Relaxed surfaces of Cs2K2Ta2SiGe3O15 (P1)

Miller indices refer to the conventional cell with roughly a = 5.5 Å, b = 5.5 Å, c = 16.3 Å, alpha = 100.3°, beta = 100.3°, gamma = 58.5°. A slab's termination, or an adsorbate's site, needn't be the most stable one. Unless it was free, the lattice is the bulk crystal's, which may come from another functional.

A (001) slab (2 Cs, 3 Ge, 2 K, 15 O, 1 Si and 2 Ta atoms), relaxed in r2SCAN with the first 10 atoms held:
25
Lattice="5.4044 0 0 2.6647 4.8219 0 0 0 29.5803" pbc="T T F"
O 4.219 0.717 12.481
O 2.922 3.227 12.876
O 1.442 0.805 13.203
Si 2.708 4.799 13.24
K 5.486 3.189 13.794
O 7.544 4.781 14.795
K 2.904 1.689 15.642
O 4.337 4.011 16.349
Ge 0.179 0.07 16.427
O 5.835 1.775 16.639
Cs 5.426 0.118 8.225
O 5.63 3.262 8.346
Ge 5.237 3.243 9.986
O 3.725 2.356 10.279
O 2.213 0.03 10.639
O 6.424 2.516 11.067
Ta 2.616 1.606 11.645
O 6.968 4.207 17.353
Ta 5.378 3.232 18.004
O 3.759 2.251 18.44
O 4.829 4.768 19.016
O 6.451 2.426 19.368
Ge 2.6 1.574 19.59
O 3.058 1.597 21.214
Cs 2.728 4.712 21.406

A (10-1) slab (6 Cs, 9 Ge, 6 K, 45 O, 3 Si and 6 Ta atoms), relaxed in r2SCAN with the first 29 atoms held:
75
Lattice="5.5093 0 0 0.0164 16.2607 0 0 0 30.0607" pbc="T T F"
O 0.073 9.309 12.529
Ge 5.384 10.988 12.528
O 0.099 1.192 12.576
Ge 2.634 4.444 12.837
O 1.012 3.795 13.145
O 3.797 3.203 13.309
O 2.684 13.375 13.319
O 2.854 5.985 13.501
K 5.461 14.682 13.478
Cs 2.748 8.906 13.855
O 5.322 11.776 14.1
Ta 5.434 2.578 14.151
O 2.341 15.473 14.679
O 1.542 1.766 14.936
Si 2.632 13.854 14.869
O 4.376 1.032 14.981
Ge 2.762 0.71 15.535
O 5.244 3.669 15.708
O 1.359 13.319 15.732
O 4.032 13.664 15.671
Ta 5.3 12.012 16.012
O 3.729 10.95 16.238
Cs 2.549 5.59 16.444
O 0.986 10.562 16.352
K 5.513 15.901 16.962
O 2.713 0.311 17.223
O 2.687 8.428 17.176
Ge 2.489 10.107 17.175
Ge 5.248 3.563 17.485
O 3.934 4.004 8.179
K 2.737 14.609 8.264
O 1.324 3.661 8.491
Ge 5.472 4.716 8.544
O 5.484 14.084 8.649
O 0.108 6.302 8.946
Cs 5.433 11.193 8.889
O 2.713 12.404 9.479
Ta 2.85 3.311 9.697
O 5.145 0.048 9.991
Si 5.496 14.642 10.125
O 4.553 2.675 10.334
O 1.857 1.827 10.389
Ge 0.174 1.427 10.867
O 1.414 14.526 10.932
O 2.629 4.59 10.994
O 4.253 14.151 11.092
Ta 2.691 12.827 11.233
O 1.062 11.832 11.585
O 3.85 11.355 11.757
Cs 5.464 6.669 11.856
K 2.918 0.064 12.202
O 3.613 3.029 17.872
O 0.882 2.33 17.954
O 5.325 12.502 18.019
O 0.021 5.114 18.136
K 2.563 14.239 18.225
Cs 5.393 7.829 18.306
Ta 2.511 1.776 18.913
O 2.381 10.59 18.92
Si 5.244 13.061 19.523
O 4.978 14.638 19.481
O 1.498 0.131 19.615
O 4.187 0.938 19.576
O 3.951 12.396 20.299
O 1.158 12.764 20.312
Ge 5.426 16.205 20.323
O 2.259 2.721 20.44
Ta 2.393 11.319 20.574
Cs 5.098 4.002 20.898
O 5.078 7.731 21.433
O 0.881 10.37 21.442
Ge 5.01 9.362 21.611
O 3.525 10.223 21.784
O 5.377 16.237 22.013
K 2.618 0.505 22.122

A (10-1) slab (10 Cs, 15 Ge, 10 K, 75 O, 5 Si and 10 Ta atoms), relaxed in r2SCAN with the first 29 atoms held:
125
Lattice="5.5093 0 0 0.0164 16.2607 0 0 0 39.3553" pbc="T T F"
O 2.713 0.311 17.223
O 2.687 8.428 17.176
Ge 2.489 10.107 17.175
Ge 5.248 3.563 17.485
O 3.626 2.913 17.792
O 0.902 2.322 17.956
O 5.298 12.494 17.966
O 5.468 5.104 18.148
K 2.566 13.8 18.126
Cs 5.362 8.025 18.503
O 2.427 10.894 18.747
Ta 2.538 1.696 18.798
O 4.955 14.591 19.326
Si 5.246 12.973 19.516
O 1.481 0.151 19.628
O 4.156 0.885 19.583
Ge 5.392 16.09 20.182
O 1.137 12.783 20.319
O 2.349 2.787 20.355
O 3.973 12.438 20.379
Ta 2.405 11.131 20.659
O 0.834 10.068 20.885
O 3.6 9.681 20.999
Cs 5.163 4.709 21.092
K 2.618 15.02 21.61
O 5.301 7.547 21.824
Ge 5.103 9.226 21.823
O 5.344 15.69 21.871
Ge 2.353 2.682 22.132
O 3.95 4.061 8.247
K 2.716 14.482 8.234
O 1.322 3.687 8.534
Ge 5.495 4.773 8.58
O 5.469 14.002 8.604
Cs 5.406 11.08 8.896
O 0.145 6.363 8.957
O 2.666 12.259 9.474
Ta 2.859 3.293 9.722
O 5.173 16.213 10.011
Si 5.474 14.548 10.084
O 4.536 2.571 10.319
O 1.855 1.77 10.35
Ge 0.19 1.363 10.847
O 1.385 14.381 10.904
O 2.662 4.534 11.04
O 4.218 14.03 11.024
Ta 2.658 12.713 11.215
O 1.052 11.701 11.633
O 3.836 11.259 11.767
Cs 5.462 6.6 11.935
K 2.945 16.232 12.169
O 0.156 1.13 12.56
Ge 5.343 10.88 12.576
O 0.048 9.213 12.766
Ge 2.635 4.401 12.914
O 1.014 3.762 13.097
O 3.829 3.181 13.267
O 2.678 13.365 13.324
K 5.512 14.356 13.327
O 2.85 5.966 13.489
Cs 2.724 8.979 13.9
Ta 5.452 2.511 14.147
O 5.309 11.734 14.131
O 2.295 15.451 14.717
O 1.563 1.783 14.946
Si 2.636 13.817 14.852
O 4.377 1.022 14.972
Ge 2.761 0.68 15.522
O 5.245 3.638 15.693
O 4.036 13.659 15.684
O 1.372 13.282 15.756
Ta 5.305 12.005 16.003
O 3.721 10.949 16.255
O 0.965 10.531 16.389
Cs 2.554 5.619 16.458
K 0.019 15.771 16.873
O 0.725 2.061 22.476
O 3.516 1.449 22.626
O 2.42 11.56 22.61
O 2.594 4.218 22.801
K 5.177 13.063 22.762
Cs 2.486 7.071 22.888
Ta 5.153 0.797 23.448
O 5.031 9.88 23.512
O 2.1 13.719 23.858
Si 2.368 12.124 24.115
O 1.285 0.012 24.192
O 4.119 15.516 24.275
Ge 2.491 15.19 24.811
O 3.767 11.924 24.917
O 4.957 1.847 25.046
O 1.102 11.585 24.978
Ta 5.052 10.407 25.351
Cs 2.225 3.513 25.643
O 2.4 6.627 25.861
O 0.707 8.996 26.012
O 3.514 9.362 25.955
Ge 2.243 8.233 26.336
K 5.177 14.225 26.419
O 2.353 14.691 26.438
Ge 4.933 1.652 26.818
O 3.348 0.962 27.133
O 5.116 11.332 27.236
O 0.597 0.461 27.346
Cs 5.065 5.95 27.252
O 5.136 3.194 27.507
K 2.427 12.372 27.581
O 2.21 8.12 28.203
Ta 2.248 16.032 28.215
O 3.811 14.885 28.698
Si 5.098 11.161 28.839
O 1.124 14.441 28.885
O 3.845 10.165 29.248
O 1.063 10.566 29.297
O 4.783 12.516 29.634
Ta 2.291 9.141 29.701
Ge 5.099 14.301 29.738
O 2.183 0.706 29.76
Cs 5.004 2.101 30.262
O 5.043 5.757 30.372
Ge 4.959 7.358 30.741
O 0.823 8.385 30.808
O 3.46 8.176 30.986
O 5.068 14.894 31.324
K 2.318 15.008 31.533

A (01-1) slab (6 Cs, 9 Ge, 6 K, 45 O, 3 Si and 6 Ta atoms), relaxed in r2SCAN with the first 28 atoms held:
75
Lattice="5.5459 0 0 -0.0769 16.2799 0 0 0 29.9736" pbc="T T F"
Ge 0.09 5.303 12.506
O 5.44 6.983 12.561
Ge 2.825 11.854 12.801
O 4.392 12.59 13.162
O 2.882 3.182 13.334
O 1.601 13.03 13.26
O 2.661 10.299 13.446
K 0.034 1.488 13.585
Cs 2.751 7.388 13.795
O 0.105 4.453 14.052
Ta 0.025 13.788 14.069
O 3.1 0.824 14.595
O 4.008 14.794 14.844
Ge 2.849 2.553 14.936
O 1.285 15.203 14.879
Si 2.758 15.674 15.388
O 0.133 12.71 15.64
O 1.345 2.643 15.798
O 4.207 2.966 15.936
Ta 0.155 4.367 15.994
O 1.759 5.413 16.087
O 4.47 5.806 16.252
Cs 2.882 10.73 16.419
K 0.063 0.25 16.871
O 2.787 15.951 16.989
Ge 2.966 6.207 17.117
O 2.77 7.886 17.172
Ge 0.155 12.758 17.412
K 2.771 1.783 8.185
O 1.527 12.312 8.231
O 4.164 12.505 8.432
O 0.015 2.295 8.526
Ge 0.02 11.509 8.522
Cs 0.066 5.213 8.864
O 5.497 9.917 8.918
O 2.736 3.915 9.47
Ta 2.697 13.015 9.674
O 0.249 16.219 9.995
Ge 5.524 1.728 10.127
O 1.096 13.847 10.338
O 3.914 14.348 10.338
Si 5.429 14.884 10.792
O 3.983 1.792 10.972
O 2.83 11.724 10.962
O 1.271 2.179 11.243
Ta 2.804 3.535 11.238
O 4.477 4.511 11.475
O 1.635 5.017 11.72
Cs -0.008 9.617 11.88
K 2.577 16.124 12.101
O 5.434 15.063 12.391
O 1.762 13.342 17.819
O 4.514 13.915 17.931
O 0.206 4.158 18.047
O 5.469 11.186 18.029
K 2.932 1.946 18.25
Cs 0.04 8.482 18.255
O 3 5.597 18.814
Ta 2.896 14.611 18.785
O 0.454 1.689 19.317
O 1.255 15.634 19.332
O 4.111 16.151 19.435
Ge 0.19 3.368 19.576
Si 0.127 0.185 20.062
O 4.19 3.549 20.417
O 3.012 13.753 20.374
Ta 3.047 5.088 20.55
O 1.525 3.951 20.57
Cs 0.194 12.513 20.829
O 4.643 6.039 21.264
Ge 0.406 7.127 21.538
O 0.225 8.756 21.473
O 0.184 0.163 21.632
O 1.956 6.37 21.612
K 2.861 16.064 21.897

A (01-1) slab (10 Cs, 15 Ge, 10 K, 75 O, 5 Si and 10 Ta atoms), relaxed in r2SCAN with the first 28 atoms held:
125
Lattice="5.5459 0 0 -0.0769 16.2799 0 0 0 39.196" pbc="T T F"
Ge 2.966 6.207 17.117
O 2.77 7.886 17.172
Ge 0.155 12.758 17.412
O 1.723 13.494 17.773
O 0.212 4.086 17.946
O 4.477 13.934 17.871
O -0.009 11.203 18.057
K 2.911 2.392 18.196
Cs 0.081 8.291 18.406
O 2.981 5.357 18.664
Ta 2.901 14.692 18.68
O 0.43 1.727 19.206
Ge 0.179 3.457 19.547
O 1.338 15.698 19.455
O 4.161 16.107 19.49
Si 0.165 0.298 20
O 3.009 13.614 20.251
O 4.221 3.546 20.409
O 1.537 3.87 20.547
Ta 3.031 5.271 20.605
O 4.635 6.316 20.698
O 1.8 6.71 20.864
Cs 0.212 11.634 21.03
K 2.939 1.154 21.482
O 0.194 0.575 21.6
Ge 0.297 7.11 21.728
O 0.1 8.79 21.784
Ge 3.032 13.661 22.024
K 2.766 2.021 8.061
O 1.502 12.344 8.347
O 0.006 2.353 8.366
O 4.149 12.579 8.534
Ge -0.015 11.557 8.629
Cs 0.045 5.376 8.876
O 5.439 9.96 9.006
O 2.778 4.167 9.411
Ta 2.674 13.079 9.774
O 0.262 0.04 10.031
Ge 5.514 1.824 9.978
O 1.081 13.968 10.394
O 3.89 14.435 10.427
O 3.991 2.002 10.843
Si 5.402 14.978 10.849
O 1.279 2.36 11.031
O 2.792 11.795 11.052
Ta 2.802 3.703 11.157
O 4.43 4.704 11.547
O 1.606 5.136 11.732
Cs 0.027 9.763 12.016
K 2.629 0.065 12.068
O 5.437 15.188 12.451
Ge 0.093 5.468 12.56
O 5.434 7.129 12.8
Ge 2.859 11.934 12.927
O 4.439 12.656 13.094
O 2.827 3.055 13.231
O 1.601 13.088 13.237
K 5.478 1.955 13.275
O 2.707 10.366 13.513
Cs 2.748 7.38 13.86
O 0.09 4.541 14.078
Ta 0.035 13.879 14.098
O 3.191 0.828 14.665
Ge 2.82 2.58 14.868
O 4.004 14.752 14.904
O 1.298 15.223 14.911
Si 2.776 15.689 15.408
O 0.153 12.724 15.63
O 1.312 2.652 15.752
O 4.146 3.057 15.914
Ta 0.139 4.38 15.979
O 1.769 5.406 16.102
O 4.5 5.857 16.303
Cs 2.875 10.707 16.492
K 0.038 0.395 16.774
O 2.783 15.946 17.017
O 4.605 14.372 22.413
O 1.811 14.829 22.512
O 3.094 5.094 22.567
O 2.857 12.108 22.676
K 0.256 3.088 22.782
Cs 2.933 9.244 22.862
Ta 0.229 15.608 23.288
O 0.33 6.424 23.422
O 3.277 2.626 23.652
O 4.277 0.338 24.014
O 1.559 0.754 24.072
Ge 3.04 4.313 24.082
Si 3.039 1.238 24.561
O 1.521 4.387 24.918
O 0.326 14.579 24.898
O 4.361 4.74 25.116
Ta 0.341 5.991 25.296
Cs 3.124 12.866 25.554
O 1.929 7.01 25.805
O 4.727 7.424 25.913
O 2.988 9.755 25.88
O 3.113 1.635 26.105
K 0.285 2.046 26.164
Ge 3.174 8.136 26.293
Ge 0.389 14.732 26.668
O 1.944 15.479 26.991
O 0.343 5.116 27.203
Cs 0.299 10.439 27.223
O 4.716 15.887 27.158
O 0.227 13.186 27.348
K 2.985 3.944 27.469
Ta 3.197 0.398 27.978
O 3.199 8.128 28.153
O 1.644 1.621 28.472
O 4.49 1.924 28.609
Ge 0.266 5.163 28.92
Si 0.366 2.013 29.442
O 4.19 5.678 29.412
O 1.528 6.251 29.49
O 3.132 15.803 29.546
O 0.63 3.668 29.698
Ta 3.125 7.247 29.742
Cs 0.314 14.505 30.144
O 0.266 10.646 30.311
O 4.689 7.952 30.744
Ge 0.461 9.062 30.707
O 0.365 1.271 30.834
O 2.024 8.374 30.968
K 3.139 1.53 31.209

A (110) slab (6 Cs, 9 Ge, 6 K, 45 O, 3 Si and 6 Ta atoms), relaxed in r2SCAN with the first 28 atoms held:
75
Lattice="5.4044 0 0 -0.0956 16.3218 0 0 0 30.2013" pbc="T T F"
O 0.335 14.868 12.499
Ge 5.233 5.357 12.572
Ge 2.497 11.937 12.91
O 2.922 2.528 13.15
K 0.081 1.621 13.301
O 2.922 10.338 13.261
O 3.668 13.184 13.345
O 0.95 12.334 13.695
Cs 2.7 7.464 13.864
Ta 5.285 13.832 14.207
O 4.89 5.047 14.279
O 4.241 15.611 14.628
Si 2.708 2.493 14.763
O 1.471 14.668 15.023
O 2.14 0.967 15.063
O 1.479 3.388 15.331
Ge 2.748 15.715 15.507
O 4.106 2.699 15.565
O 4.747 13.161 15.92
Ta 5.282 4.389 16.028
Cs 2.631 10.82 16.348
O 0.984 5.876 16.487
O 3.687 5.151 16.795
K 0.164 0.493 16.931
O 2.865 7.963 16.975
O 3 15.856 17.219
Ge 2.494 6.344 17.292
Ge 5.162 12.925 17.63
K 2.702 1.781 8.169
O 3.73 12.133 8.228
O 1.163 12.608 8.444
O 0.033 2.009 8.474
Ge 5.298 11.447 8.459
O 0.13 9.852 8.758
Cs 5.211 5.125 8.972
O 2.449 4.016 9.512
Ta 2.67 13.039 9.645
Si 0.009 1.6 9.997
O 1.767 14.666 10.072
O 4.832 16.296 10.151
O 4.387 13.63 10.282
O 1.425 1.72 10.813
O 4.208 2.293 10.85
Ge 0.137 14.865 10.782
O 2.213 12.004 11.086
Ta 2.618 3.445 11.222
O 3.725 4.963 11.757
Cs 0.004 9.623 11.756
O 0.993 4.194 12.003
K 2.837 16.27 12.183
O 0.225 6.994 12.382
O 0.229 3.457 17.857
O 0.207 11.312 17.927
K 2.804 2.116 18.065
O 0.915 14.151 18.064
Cs -0.009 8.651 18.404
O 3.62 13.238 18.425
O 2.24 6.229 19.108
Ta 2.513 14.735 19.055
Si 0.02 3.355 19.448
O 1.58 0.179 19.473
O 4.139 15.634 19.719
O 4.873 1.918 19.876
O 4.238 4.395 19.94
O 1.491 3.66 20.152
Ge 0.099 0.29 20.411
Ta 2.59 5.173 20.555
O 2.124 13.999 20.67
Cs 4.988 12.677 21.084
O -0.01 8.493 21.446
O 1.126 5.765 21.746
Ge 5.231 6.883 21.724
O 3.699 6.114 21.901
O 0.175 0.142 22.096
K 2.716 16.133 22.245

A (110) slab (10 Cs, 15 Ge, 10 K, 75 O, 5 Si and 10 Ta atoms), relaxed in r2SCAN with the first 28 atoms held:
125
Lattice="5.4044 0 0 -0.0956 16.3218 0 0 0 39.6408" pbc="T T F"
O 3 15.856 17.219
Ge 2.494 6.344 17.292
Ge 5.162 12.925 17.63
O 0.183 3.515 17.869
K 2.746 2.608 18.021
O 0.183 11.325 17.98
O 0.928 14.172 18.065
O 3.615 13.321 18.415
Cs -0.04 8.452 18.583
Ta 2.545 14.82 18.927
O 2.15 6.034 18.999
O 1.597 0.276 19.348
Si 5.373 3.481 19.483
O 4.135 15.655 19.743
O 4.805 1.955 19.783
O 4.144 4.375 20.051
Ge 0.104 0.381 20.226
O 1.367 3.686 20.285
O 2.007 14.148 20.64
Ta 2.542 5.377 20.748
Cs 5.296 11.807 21.068
O 3.649 6.863 21.207
O 0.947 6.138 21.515
K 2.829 1.48 21.65
O 0.125 8.95 21.695
O 0.356 0.521 21.939
Ge 5.158 7.331 22.011
Ge 2.422 13.912 22.349
K 2.719 1.813 8.132
O 3.867 12.095 8.282
O 0.031 2.172 8.5
Ge 0.034 11.419 8.527
O 1.296 12.587 8.499
O 0.267 9.825 8.845
Cs 5.288 5.198 8.952
O 2.547 4.025 9.482
Ta 2.811 12.988 9.709
Si 0.029 1.643 9.987
O 4.973 16.311 9.978
O 1.878 14.597 10.197
O 4.507 13.658 10.299
O 1.442 1.78 10.813
Ge 0.224 14.926 10.772
O 4.21 2.235 10.907
O 2.479 11.859 11.102
Ta 2.646 3.47 11.193
O 3.755 4.977 11.746
O 1.02 4.294 11.89
Cs 0.014 9.695 11.862
K 2.912 16.318 12.18
O 0.198 7.046 12.472
O 0.304 15.114 12.488
Ge 5.248 5.396 12.562
Ge 2.583 11.942 12.976
O 2.858 2.631 13.224
K 0.108 1.946 13.269
O 3.722 13.229 13.272
O 0.959 12.479 13.369
O 2.917 10.368 13.466
Cs 2.739 7.358 13.927
Ta -0.08 13.921 14.176
O 4.974 4.918 14.254
O 4.288 15.607 14.668
Si 2.713 2.497 14.805
O 2.151 0.941 15.044
O 1.551 14.61 14.986
O 1.492 3.334 15.479
Ge 2.767 15.72 15.507
O 4.106 2.676 15.631
O 4.845 13.132 15.864
Ta 5.294 4.376 16.039
O 0.983 5.892 16.482
Cs 2.661 10.785 16.463
O 3.692 5.175 16.771
K 0.165 0.608 16.921
O 2.862 7.973 17.014
O 2.866 4.487 22.568
K 0.01 3.481 22.746
O 2.849 12.306 22.674
O 3.599 15.141 22.794
Cs 2.66 9.487 23.091
O 0.876 14.297 23.136
Ta 5.215 15.815 23.655
O 4.872 7.06 23.76
O 4.247 1.25 24.063
Si 2.64 4.454 24.175
O 1.495 0.334 24.421
O 2.057 2.955 24.499
O 1.439 5.408 24.707
Ge 2.764 1.373 24.972
O 4.047 4.674 24.96
O 4.713 15.149 25.374
Ta 5.233 6.257 25.458
Cs 2.551 12.939 25.735
O 2.772 9.905 26.059
O 0.901 7.706 26.208
O 3.661 7.066 26.301
K 0.12 2.139 26.56
Ge 2.496 8.324 26.564
O 2.948 1.508 26.665
Ge 5.102 14.892 27.092
O 0.109 5.181 27.233
O 0.112 13.272 27.386
K 2.833 4.044 27.588
Cs 5.306 10.555 27.616
O 0.873 16.076 27.615
O 3.587 15.266 27.9
O 2.44 8.459 28.438
Ta 2.573 0.408 28.571
Si 0.046 5.365 28.838
O 1.509 2.136 29
O 4.157 1.478 29.057
O 1.55 5.83 29.343
O 4.294 6.463 29.252
O 4.967 4.026 29.574
Ta 2.675 7.314 29.83
Ge 0.027 2.307 29.93
O 2.204 15.984 30.195
Cs 5.059 14.504 30.499
O 0.076 10.607 30.717
O 1.202 7.867 31.038
Ge 5.318 8.997 31.007
O 3.783 8.236 31.191
O 0.051 1.973 31.588
K 2.721 1.734 31.812

A (12-1) slab (8 Cs, 12 Ge, 8 K, 60 O, 4 Si and 8 Ta atoms), relaxed in r2SCAN with the first 42 atoms held:
100
Lattice="9.4645 0 0 3.0291 15.9761 0 0 0 27.1258" pbc="T T F"
O 0.431 0.013 11.975
O 4.987 4.583 12.166
Ge 3.223 4.81 12.224
Cs 9.356 6.607 12.246
Ge 9.478 11.182 12.203
O 8.079 12.248 12.187
Ta 6.245 12.836 12.223
Ta 6.319 3.22 12.31
O 4.415 13.674 12.279
Si 2.98 14.433 12.273
K 9.234 14.987 12.305
O 7.612 1.565 12.439
Ge 9.346 1.643 12.436
Cs 3.057 9.383 12.363
O 9.17 9.531 12.403
K 3.013 0.858 12.461
O 2.865 6.446 12.462
O 2.563 3.673 13.402
O 7.566 4.223 13.365
O 5.676 11.47 13.429
O 10.592 11.829 13.414
O 11.663 14.39 13.697
O 6.809 14.062 13.781
O 0.534 1.848 14.033
O 5.445 2.561 13.952
O 5.245 0 14.728
O 9.801 4.57 14.919
O 3.428 12.235 14.941
Ge 8.037 4.797 14.977
Cs 4.705 6.595 14.999
Ge 4.827 11.169 14.956
Ta 11.059 12.824 14.976
O 9.229 13.661 15.033
Si 7.794 14.42 15.026
Ta 1.669 3.207 15.063
Cs 7.871 9.37 15.117
K 4.584 14.974 15.059
K 7.827 0.845 15.214
O 2.962 1.552 15.192
Ge 4.696 1.63 15.19
O 7.679 6.433 15.215
O 4.519 9.519 15.157
K 9.496 15.633 7.192
O 7.355 4.665 8.02
O 5.418 10.979 7.983
O 11.033 13.833 7.991
O 6.516 1.942 8.679
O 6.16 13.71 8.725
K 3.91 15.298 8.663
O 3.607 2.684 8.801
O 9.452 2.796 8.823
Cs 4.811 5.508 8.826
Ge 7.694 3.341 8.988
O 7.66 15.934 9.048
Cs 7.863 10.087 9.094
Ge 5.112 12.201 9.079
Ge 4.902 1.694 9.465
O 3.378 12.557 9.453
O 8.87 13.641 9.545
Ta 10.934 13.042 9.607
Si 7.406 14.387 9.609
Ta 1.68 2.75 9.806
O 2.038 1.042 10.056
O 2.603 4.282 10.644
O 10.282 11.43 10.569
O 7.262 3.7 10.693
O 5.796 11.804 10.676
O 11.379 14.177 11.05
O 6.865 14.437 11.133
O 5.127 1.923 11.193
O 0.641 2.839 11.444
O 7.321 3.654 16.126
O 6.042 11.723 16.14
O 2.877 4.03 16.278
O 11.781 14.336 16.3
O 6.995 14.426 16.449
O 10.529 11.775 16.453
O 0.61 2.133 16.717
O 5.163 1.943 16.846
O 7.339 1.103 17.588
Ta 6.595 2.998 17.671
Ta 6.317 12.723 17.688
O 4.517 13.742 17.773
Si 2.944 14.272 17.801
Ge 9.023 1.517 17.947
K 2.779 1.123 17.994
Ge 3.445 4.564 18
O 3.269 6.249 17.988
O 8.321 12.65 18.071
K 9.042 15.093 18.126
Ge 10.05 12.033 18.184
O 5.312 4.188 18.273
Cs 3.49 9.421 18.336
O 3.173 15.862 18.423
O 11.222 13.461 18.633
O 8.258 2.979 18.785
O 5.835 11.604 18.942
O 2.623 3.492 19.028
O 10.375 10.661 19.066
Cs 9.98 5.567 19.211

A (21-1) slab (8 Cs, 12 Ge, 8 K, 60 O, 4 Si and 8 Ta atoms), relaxed in r2SCAN with the first 42 atoms held:
100
Lattice="9.4001 0 0 3.1286 15.9766 0 0 0 27.2003" pbc="T T F"
O 4.046 0.085 12.048
O 3.258 2.644 12.225
Ta 1.395 3.296 12.236
O 8.906 3.753 12.24
Ge 7.552 4.885 12.215
Ge 4.401 11.257 12.229
O 2.652 11.551 12.21
K 7.876 0.935 12.314
Ge 4.707 1.719 12.299
Cs 4.515 6.684 12.347
Cs 7.735 9.459 12.262
Ta 10.716 12.912 12.277
Si 7.672 14.51 12.338
O 9.296 14.473 12.346
O 7.925 6.524 12.405
O 4.73 9.609 12.415
K 4.591 15.064 12.368
O 6.363 4.314 13.402
O 9.569 11.921 13.439
O 1.899 4.669 13.466
O 5.05 12.334 13.458
O 1.037 1.945 13.734
O 5.537 1.656 13.822
O 7.049 14.159 13.801
O 11.635 13.764 13.852
O 8.685 0.111 14.82
O 7.897 2.67 14.997
Ta 6.035 3.321 15.008
O 4.145 3.779 15.012
Ge 2.791 4.91 14.987
Cs 2.974 9.484 15.034
Ge 9.04 11.282 15.001
O 7.291 11.576 14.982
Ta 5.955 12.937 15.049
K 3.116 0.96 15.086
Ge 9.346 1.745 15.071
Cs 9.154 6.709 15.119
Si 2.911 14.535 15.11
O 4.535 14.498 15.118
K 9.23 15.09 15.14
O 3.164 6.549 15.177
O 9.369 9.634 15.187
K 9.857 15.263 7.715
O 2.214 5.187 7.994
O 5.957 1.767 8.179
Cs 3.096 10.794 8.38
O 7.076 13.913 8.384
O 11.692 13.567 8.455
O 1.6 2.351 8.596
K 3.512 0.559 8.704
O 9.777 9.959 8.806
Ge 2.527 3.91 9.022
O 9.041 0.111 9.173
Cs 9.216 6.222 9.165
O 8.161 2.771 9.397
O 4.255 3.516 9.359
O 7.274 11.375 9.418
Ge 9.589 1.775 9.529
Ta 6.129 2.952 9.527
Ge 8.979 11.232 9.502
O 4.636 14.293 9.632
Si 2.978 14.465 9.552
Ta 6.151 13.065 9.681
O 1.769 4.249 10.62
O 4.891 11.781 10.599
O 6.662 4.591 10.675
O 9.707 12.184 10.726
O 5.863 1.794 10.997
O 11.779 14.17 11.079
O 0.82 1.635 11.155
O 6.969 13.587 11.248
O 1.487 4.36 16.082
O 4.964 12.09 16.341
O 9.525 12.37 16.275
O 5.396 1.724 16.38
O 6.462 4.349 16.535
O 0.753 1.661 16.616
O 11.763 14.235 16.625
O 6.983 14.3 16.684
Ta 1.244 3.555 17.748
O 2.645 11.645 17.701
Ta 10.639 12.864 17.68
Si 7.921 15.018 17.72
K 7.835 0.944 17.836
O 9.449 14.729 17.812
Ge 4.649 2.077 17.923
O 3.008 2.628 17.946
O 4.807 9.74 17.993
Ge 4.435 11.389 17.983
K 4.661 14.839 18.028
O 8.683 3.451 18.109
Ge 7.051 4.213 18.253
Cs 4.232 6.882 18.324
O 4.277 0.337 18.49
O 5.945 2.816 18.845
O 1.651 4.869 18.826
O 6.815 5.644 19.057
O 5.063 12.538 19.073
O 9.831 12.502 19.213
Cs 7.434 10.639 19.464

A (10-2) slab (6 Cs, 9 Ge, 6 K, 45 O, 3 Si and 6 Ta atoms), relaxed in r2SCAN with the first 30 atoms held:
75
Lattice="5.5093 0 0 -2.5976 17.7609 0 0 0 29.7281" pbc="T T F"
O 2.63 4.235 12.445
K 2.883 0.019 12.601
O 0.07 14.228 12.679
O 0.099 0.597 13.029
O 2.708 12.48 13.014
K 2.847 15.448 13.174
Cs -0.065 5.897 13.658
Ge 2.634 3.668 14.132
O 3.797 2.346 14.262
O 1.012 2.96 14.258
Si 0.018 14.285 14.3
O -0.273 15.897 14.54
Ta -0.076 1.522 14.911
O 3.881 10.72 14.87
O 1.115 11.123 14.861
Ta 2.686 12.208 14.921
O -1.255 13.543 14.993
O 1.418 13.892 15.025
O 0.073 8.444 15.107
O 2.854 4.981 15.175
O 1.779 17.575 15.308
O 1.542 0.534 15.456
Ge -0.125 10.065 15.545
Ge 0.164 17.119 15.758
Cs 2.748 7.708 16.282
O -0.266 2.168 16.7
O 2.684 12.161 16.934
K 2.899 15.713 16.856
O -0.187 10.413 17.268
O 0.116 16.292 17.283
Cs 2.649 6.418 7.509
O -0.044 5.814 8.046
O 2.877 16.363 8.246
K 0.011 16.907 8.232
O 3.657 4.273 9.581
Ge -0.294 5.316 9.651
Si 2.714 16.007 9.758
O 0.971 4.092 10.14
O 1.34 15.093 10.096
O -1.413 15.368 10.446
O -1.486 12.729 10.572
O 1.176 12.499 10.722
O 2.342 17.307 10.718
O 1.562 1.572 10.794
Ta 2.566 3.363 10.777
Ta -0.052 13.927 10.819
O -0.482 6.409 10.93
O 4.096 2.12 11.163
O 2.799 10.15 11.195
Ge -0.028 1.113 11.352
Ge 2.698 11.804 11.355
Cs -0.002 9.146 11.543
K 0.043 13.371 17.416
Cs 2.733 4.173 18.116
Ge -0.171 1.77 18.444
O 1.058 0.457 18.618
Si 2.774 12.367 18.58
O 3.758 0.905 18.683
O 2.752 14.028 18.714
O 3.25 6.862 18.956
Ta 0.023 17.175 18.999
Ta 0.098 10.336 19.086
O 1.567 9.193 19.205
O -1.335 11.876 19.218
O 1.383 11.881 19.304
O 0.051 3.134 19.384
O 1.533 16.235 19.745
O -1.147 9.263 19.946
O -1.114 15.884 19.925
Ge 2.866 8.137 20.026
Ge 2.813 15.087 20.19
Cs -0.008 6.151 21.114
O 2.406 7.778 21.602
K -0.013 13.542 21.56
O 2.666 14.243 21.625
